Relaxed surfaces of Ga3Cu5I2Te6 (I-43m)

Miller indices refer to the conventional cell with roughly a = 12.0 Å. A slab's termination, or an adsorbate's site, needn't be the most stable one. Unless it was free, the lattice is the bulk crystal's, which may come from another functional.

A (211) slab (30 Cu, 18 Ga, 12 I and 36 Te atoms), relaxed in r2SCAN+rVV10 with the first 32 atoms held:
96
Lattice="10.3784 0 0 0 16.9478 0 0 0 27.8861" pbc="T T F"
Cu 5.257 2.201 12.041
Te 2.555 6.31 12.032
Te 2.555 10.637 12.032
Cu 5.257 14.747 12.041
I 2.622 2.053 12.127
Ga 5.189 6.355 12.089
Ga 5.189 10.592 12.089
I 2.622 14.895 12.127
Cu 8.671 8.474 13.248
I 5.973 0 13.312
Cu 8.58 0 13.312
Ga 8.649 4.237 13.312
Te 6.131 8.474 13.342
Ga 8.649 12.711 13.312
Te 6.014 4.211 13.379
Te 6.014 12.737 13.379
Te 9.517 2.047 14.494
Ga 1.73 6.355 14.535
Te 9.474 6.427 14.524
Te 9.474 10.521 14.524
Ga 1.73 10.592 14.535
Te 9.517 14.901 14.494
Cu 1.662 2.201 14.583
Cu 1.662 14.747 14.583
I 2.622 0 15.682
Te 2.671 4.211 15.743
Cu 5.122 8.474 15.663
Te 2.671 12.737 15.743
Cu 5.212 4.293 15.79
Te 2.598 8.474 15.84
Cu 5.212 12.655 15.79
Cu 5.257 0 15.854
Te 9.376 2.148 7.174
I 9.344 6.381 7.155
I 9.344 10.566 7.155
Te 9.376 14.8 7.174
Ga 5.677 4.277 7.617
Ga 5.677 12.671 7.617
Ga 1.378 2.218 7.953
Cu 1.275 6.183 7.996
Cu 1.275 10.764 7.996
Ga 1.378 14.73 7.953
Te 2.747 0 8.357
I 2.489 8.474 8.359
Te 2.787 4.279 8.479
Te 2.787 12.669 8.479
Cu 5.161 0 9.07
Cu 4.918 8.474 9.135
Te 6.011 2.237 9.638
Te 6.058 6.33 9.631
Cu 8.613 6.291 9.622
Te 6.058 10.618 9.631
Cu 8.613 10.657 9.622
Te 6.011 14.711 9.638
Ga 8.601 2.083 9.65
Ga 8.601 14.865 9.65
Cu 1.699 0 10.699
Cu 1.753 4.184 10.826
I 9.542 8.474 10.798
Cu 1.753 12.764 10.826
Te 9.577 4.263 10.852
Cu 1.786 8.474 10.945
Te 9.577 12.685 10.852
Te 9.55 0 10.973
Ga 8.605 2.146 16.965
Te 5.973 2.166 16.996
Cu 8.716 6.395 16.963
Cu 8.716 10.553 16.963
Te 5.973 14.782 16.996
Ga 8.605 14.802 16.965
I 6.056 6.422 17.056
I 6.056 10.526 17.056
Te 9.674 0 18.119
Te 9.581 4.299 18.14
Te 9.581 12.649 18.14
Cu 1.901 0 18.198
I 9.688 8.474 18.244
Ga 1.92 4.312 18.302
Cu 2.113 8.474 18.317
Ga 1.92 12.636 18.302
Cu 7.162 8.474 18.471
Te 2.491 2.075 19.519
Te 2.491 14.873 19.519
Ga 5.113 2.174 19.553
Ga 5.113 14.774 19.553
Cu 5.067 6.234 19.68
Te 2.549 6.397 19.671
Te 2.549 10.551 19.671
Cu 5.067 10.713 19.68
Cu 7.927 0 19.789
Cu 7.912 4.3 19.89
Cu 7.912 12.648 19.89
I 6.066 8.474 20.742
Te 5.812 0 20.938
Te 5.809 4.207 21.037
Te 5.809 12.741 21.037

A (332) slab (50 Cu, 30 Ga, 20 I and 60 Te atoms), relaxed in r2SCAN+rVV10 with the first 56 atoms held:
160
Lattice="16.9478 0 0 0 19.8731 0 0 0 27.1399" pbc="T T F"
Cu 0 11.731 11.619
I 8.474 16.697 11.607
Te 4.263 16.771 11.635
Te 12.685 16.771 11.635
Ga 4.237 11.743 11.686
Cu 8.474 11.684 11.72
Ga 12.711 11.743 11.686
Te 0 16.755 11.756
Cu 6.273 8.165 12.25
Cu 10.675 8.165 12.25
Ga 2.118 8.13 12.325
Ga 14.829 8.13 12.325
Te 2.047 13.058 12.335
Te 6.427 13.081 12.287
Te 10.521 13.081 12.287
Te 14.901 13.058 12.335
Cu 8.474 4.411 12.914
Cu 0 4.622 13.013
Cu 4.293 4.552 12.98
Cu 12.655 4.552 12.98
I 8.474 9.415 13.003
Te 4.263 9.483 13.042
Te 12.685 9.483 13.042
Te 0 9.567 12.952
Ga 6.355 0.903 13.602
Ga 10.592 0.903 13.602
Te 2.164 5.809 13.573
Te 14.784 5.809 13.573
I 6.421 5.914 13.622
I 10.526 5.914 13.622
Cu 2.201 0.868 13.677
Cu 14.747 0.868 13.677
I 0 2.244 14.161
Te 4.211 2.318 14.19
Te 12.737 2.318 14.19
Ga 4.237 17.163 14.241
Cu 8.474 17.151 14.174
Ga 12.711 17.163 14.241
Te 8.474 2.302 14.311
Cu 0 17.104 14.275
Cu 2.201 13.585 14.805
Cu 14.747 13.585 14.805
Te 2.047 18.5 14.842
Te 14.901 18.5 14.842
Ga 6.355 13.55 14.88
Ga 10.592 13.55 14.88
Te 6.427 18.478 14.89
Te 10.521 18.478 14.89
Cu 0 9.831 15.469
Cu 4.181 9.972 15.535
Cu 12.767 9.972 15.535
Te 8.474 14.986 15.507
Cu 8.474 10.042 15.568
I 0 14.835 15.558
Te 4.211 14.903 15.597
Te 12.737 14.903 15.597
Te 4.219 19.025 7.535
Te 12.729 19.025 7.535
I 8.474 18.792 7.714
Te 0 18.866 7.656
Ga 4.125 6.21 8.142
Ga 12.823 6.21 8.142
Ga 2.224 17.623 8.129
Ga 14.724 17.623 8.129
Cu 6.179 17.659 8.147
Cu 10.769 17.659 8.147
I 6.563 15.142 8.339
I 10.385 15.142 8.339
Te 2.221 15.024 8.444
Te 14.726 15.024 8.444
Cu 0 13.932 8.582
Cu 4.44 13.919 8.747
Cu 12.507 13.919 8.747
I 0 11.396 8.869
Te 4.252 11.438 9.011
Te 12.696 11.438 9.011
Te 8.474 11.594 9.019
Cu 2.164 10.062 9.224
Cu 14.783 10.062 9.224
Ga 6.449 10.021 9.26
Ga 10.499 10.021 9.26
Cu 8.474 6.585 9.744
Te 2.178 7.643 9.732
Te 14.769 7.643 9.732
Cu 0 6.494 9.847
Te 6.23 7.567 9.756
Te 10.718 7.567 9.756
Cu 4.181 18.812 10.084
Cu 12.767 18.812 10.084
Cu 0 18.787 10.214
Ga 6.251 2.757 10.337
Ga 10.697 2.757 10.337
I 0 3.986 10.311
Te 8.474 4.132 10.331
Cu 8.474 19.085 10.313
Te 4.225 4.276 10.384
Te 12.723 4.276 10.384
Cu 2.257 2.809 10.545
Cu 14.691 2.809 10.545
Cu 8.474 14.063 10.808
Te 6.267 0.275 10.986
Te 10.681 0.275 10.986
Cu 6.229 15.266 10.974
Cu 10.719 15.266 10.974
I 2.079 0.367 11.064
I 14.869 0.367 11.064
Ga 2.123 15.35 11.113
Ga 14.825 15.35 11.113
Te 6.318 11.26 16.124
Te 10.63 11.26 16.124
Ga 2.108 6.188 16.225
Ga 14.84 6.188 16.225
I 2.052 11.337 16.154
I 14.895 11.337 16.154
Cu 6.285 6.114 16.335
Cu 10.663 6.114 16.335
I 8.474 7.595 16.624
Te 4.28 7.666 16.652
Te 12.668 7.666 16.652
Cu 0 2.674 16.822
Te 0 7.675 16.787
Ga 4.333 2.688 16.86
Cu 8.474 2.704 16.879
Ga 12.614 2.688 16.86
Cu 6.248 19.05 17.399
Cu 10.7 19.05 17.399
Te 2.095 3.969 17.543
Te 14.853 3.969 17.543
Ga 2.114 18.905 17.498
Ga 14.834 18.905 17.498
Te 6.421 4.003 17.649
Te 10.526 4.003 17.649
I 8.474 0.368 18.058
Te 0 0.478 18.124
Cu 8.474 15.363 18.061
Cu 4.188 15.452 18.13
Cu 12.76 15.452 18.13
Te 4.22 0.448 18.234
Te 12.727 0.448 18.234
Cu 0 15.517 18.208
Cu 8.474 8.978 18.733
Ga 6.305 12.037 18.723
Ga 10.642 12.037 18.723
I 6.365 16.774 18.674
I 10.583 16.774 18.674
Ga 4.128 8.944 18.919
Ga 12.82 8.944 18.919
Cu 2.246 11.788 18.88
Cu 14.701 11.788 18.88
Te 2.113 16.715 18.89
Te 14.835 16.715 18.89
Cu 0 8.838 18.98
I 0 13.141 19.307
Te 4.179 13.299 19.482
Te 8.474 13.297 19.514
Te 12.769 13.299 19.482
Te 6.394 9.672 19.94
Te 10.554 9.672 19.94
Te 2.049 9.603 20.173
Te 14.898 9.603 20.173

A (411) slab (40 Cu, 24 Ga, 16 I and 48 Te atoms), relaxed in r2SCAN+rVV10 with the first 48 atoms held:
128
Lattice="16.9478 0 0 -8.4739 17.9759 0 0 0 24.9913" pbc="T T F"
Te 4.263 5.415 10.742
I 8.474 5.446 10.67
Te 12.685 5.415 10.742
Cu -2.201 9.909 10.708
Cu 2.201 9.909 10.708
Ga 6.355 9.987 10.736
Ga 10.592 9.987 10.736
Te 0 5.512 10.816
Cu 0 3.035 11.332
Te -6.427 16.513 11.421
Te -2.047 16.464 11.403
Te 2.047 16.464 11.403
Te 6.427 16.513 11.421
Cu 4.181 2.983 11.479
Cu 12.767 2.983 11.479
Cu 8.474 2.957 11.552
I 0 9.565 12.126
Ga -6.355 13.981 12.148
Ga 6.355 13.981 12.148
Te 8.474 9.422 12.198
Te -4.211 9.544 12.202
Te 4.211 9.544 12.202
Cu -2.201 14.059 12.176
Cu 2.201 14.059 12.176
Te 6.31 2.52 12.789
Te 10.637 2.52 12.789
Cu 8.474 6.951 12.799
Cu 0 7.056 12.836
I 2.053 2.481 12.898
I 14.895 2.481 12.898
Ga 4.237 6.991 12.854
Ga 12.711 6.991 12.854
I 0 13.435 13.495
Cu -6.273 17.898 13.533
Cu 6.273 17.898 13.533
Ga 6.355 0 13.561
Ga 10.592 0 13.561
Te -4.211 13.404 13.567
Te 4.211 13.404 13.567
Te 8.474 13.501 13.641
Te -2.047 6.477 14.228
Te 2.047 6.477 14.228
Te 6.427 6.527 14.245
Te 10.521 6.527 14.245
Cu 8.474 11.024 14.156
Cu -4.293 10.972 14.304
Cu 4.293 10.972 14.304
Cu 0 10.946 14.377
Ga 4.463 6.752 6.828
Ga 12.485 6.752 6.828
I 6.49 4.593 7.149
I 10.458 4.593 7.149
Te -2.122 4.669 7.186
Te 2.122 4.669 7.186
I 8.474 15.506 7.646
Te -3.422 15.566 7.718
Te 3.422 15.566 7.718
Te 0 15.568 7.818
Ga 2.122 2.545 8.546
Ga 14.826 2.545 8.546
Te -2.251 8.616 8.494
Te 2.251 8.616 8.494
Te 6.297 8.667 8.468
Te 10.651 8.667 8.468
Cu 6.281 2.56 8.579
Cu 10.667 2.56 8.579
Cu 8.474 7.509 8.911
Cu -4.15 13.668 9.116
Cu 4.15 13.668 9.116
Cu 8.474 13.516 9.157
I 8.474 1.509 9.333
Cu 6.246 6.231 9.255
Cu 10.702 6.231 9.255
Cu 0 13.642 9.269
Te 0 1.311 9.423
Te 4.252 1.431 9.425
Te 12.696 1.431 9.425
Ga -2.093 6.181 9.359
Ga 2.093 6.181 9.359
Cu 0 9.12 9.45
Te 6.276 12.572 9.925
Te 10.671 12.572 9.925
Ga -4.205 16.688 9.899
Ga 4.205 16.688 9.899
Cu 8.474 16.656 9.916
Cu 0 16.753 9.985
I -2.078 12.444 10.095
I 2.078 12.444 10.095
I 8.474 17.281 14.875
Ga 6.317 3.996 15.012
Ga 10.631 3.996 15.012
Te 0 17.23 14.973
Cu 2.294 4.067 15.06
Cu 14.654 4.067 15.06
Te -4.222 17.498 15.104
Te 4.222 17.498 15.104
Cu 3.144 1.777 15.304
Cu 13.804 1.777 15.304
Te -2.217 10.336 15.573
Te 2.217 10.336 15.573
Cu 0 1.569 15.708
I 6.374 10.201 15.694
I 10.574 10.201 15.694
Cu 0 14.746 15.816
Ga -4.403 14.807 15.796
Ga 4.403 14.807 15.796
Cu 8.474 14.664 15.951
Cu 8.474 1.398 16.07
Cu 7.18 12.526 16.069
Cu 9.768 12.526 16.069
Te 4.247 3.677 16.628
Te 8.474 3.747 16.562
Te 12.701 3.677 16.628
I 0 3.801 16.566
Cu 6.258 7.508 16.602
Cu 10.69 7.508 16.602
Ga -2.106 7.785 16.563
Ga 2.106 7.785 16.563
Ga -1.216 12.194 17.054
Ga 1.216 12.194 17.054
Te -2.157 14.57 17.211
Te 2.157 14.57 17.211
Te -6.377 14.497 17.383
Te 6.377 14.497 17.383
Te 4.192 6.837 17.799
Te 12.756 6.837 17.799
I 8.474 7.499 17.913
Te 0 7.497 18.015

A (111) slab (30 Cu, 18 Ga, 12 I and 36 Te atoms), relaxed in r2SCAN+rVV10 with the first 32 atoms held:
96
Lattice="16.9478 0 0 8.4739 14.6773 0 0 0 22.2086" pbc="T T F"
Cu 2.201 1.271 10.6
Cu 14.747 1.271 10.6
Cu 8.474 4.892 10.599
Cu 8.474 12.135 10.6
Ga 6.355 1.223 10.668
Ga 10.592 1.223 10.668
Cu 16.948 4.828 10.69
Ga 4.237 4.892 10.668
Ga 12.711 4.892 10.668
Cu 14.747 8.514 10.735
Cu 19.149 8.514 10.735
Ga 6.355 8.562 10.668
Ga 10.592 8.562 10.668
Cu 12.655 12.263 10.69
Cu 16.948 12.327 10.735
Cu 21.24 12.263 10.69
Te 8.474 2.529 11.536
Te 6.427 6.074 11.536
Te 10.521 6.074 11.536
Te 14.901 6.105 11.493
Te 18.995 6.105 11.493
I 16.948 9.785 11.452
Te 12.737 9.852 11.493
Te 21.159 9.852 11.493
Te 14.784 13.398 11.493
Te 19.111 13.398 11.493
Te 4.211 2.431 11.609
Te 12.737 2.431 11.609
I 16.948 2.37 11.559
Te 8.474 9.815 11.609
I 10.526 13.492 11.559
I 23.369 13.492 11.559
Ga 14.872 3.633 6.876
Ga 19.024 3.633 6.876
Ga 10.582 11.063 6.876
Ga 23.314 11.063 6.876
Ga 12.658 14.659 6.876
Ga 21.238 14.659 6.876
Cu 0 0 7.829
Cu 6.284 3.628 7.861
Cu 10.664 3.628 7.861
I 8.474 4.892 7.88
Cu 12.716 7.341 7.881
Cu 21.18 7.341 7.881
Cu 8.474 7.422 7.861
Cu 16.948 14.672 7.881
Te 6.327 1.171 8.005
Te 10.621 1.171 8.005
Te 4.178 4.894 8.005
Te 12.77 4.894 8.005
Cu 16.948 7.163 8.015
Te 6.324 8.612 8.005
Te 10.623 8.612 8.005
I 14.885 8.594 7.954
I 19.011 8.594 7.954
Cu 14.677 11.096 8.015
Cu 19.218 11.096 8.015
I 16.948 12.167 7.954
Te 2.133 1.231 8.065
Te 14.815 1.231 8.065
Te 16.948 4.737 8.144
Te 8.474 12.215 8.065
Te 12.577 12.309 8.144
Te 21.319 12.309 8.144
Cu 8.474 2.332 14.103
Cu 6.257 6.172 14.103
Cu 10.691 6.172 14.103
Cu 4.224 2.439 14.193
Cu 12.724 2.439 14.193
Cu 16.948 2.566 14.242
Ga 14.832 6.063 14.187
Ga 19.064 6.063 14.187
Cu 8.474 9.799 14.193
Ga 12.667 9.813 14.187
Cu 16.948 9.785 14.155
Ga 21.229 9.813 14.187
Cu 10.696 13.394 14.242
Cu 23.199 13.394 14.242
Ga 14.783 13.478 14.187
Ga 19.113 13.478 14.187
I 0 0 14.922
I 6.386 3.687 14.945
I 10.562 3.687 14.945
I 8.474 7.303 14.945
Te 4.197 0.042 15.078
Te 8.474 0.005 15.118
Te 12.751 0.042 15.078
Te 2.135 3.613 15.078
Te 14.813 3.613 15.078
Te 4.241 7.336 15.118
Te 12.706 7.336 15.118
Te 16.948 7.383 15.053
Te 6.412 11.022 15.078
Te 10.536 11.022 15.078
Te 14.868 10.986 15.053
Te 19.028 10.986 15.053
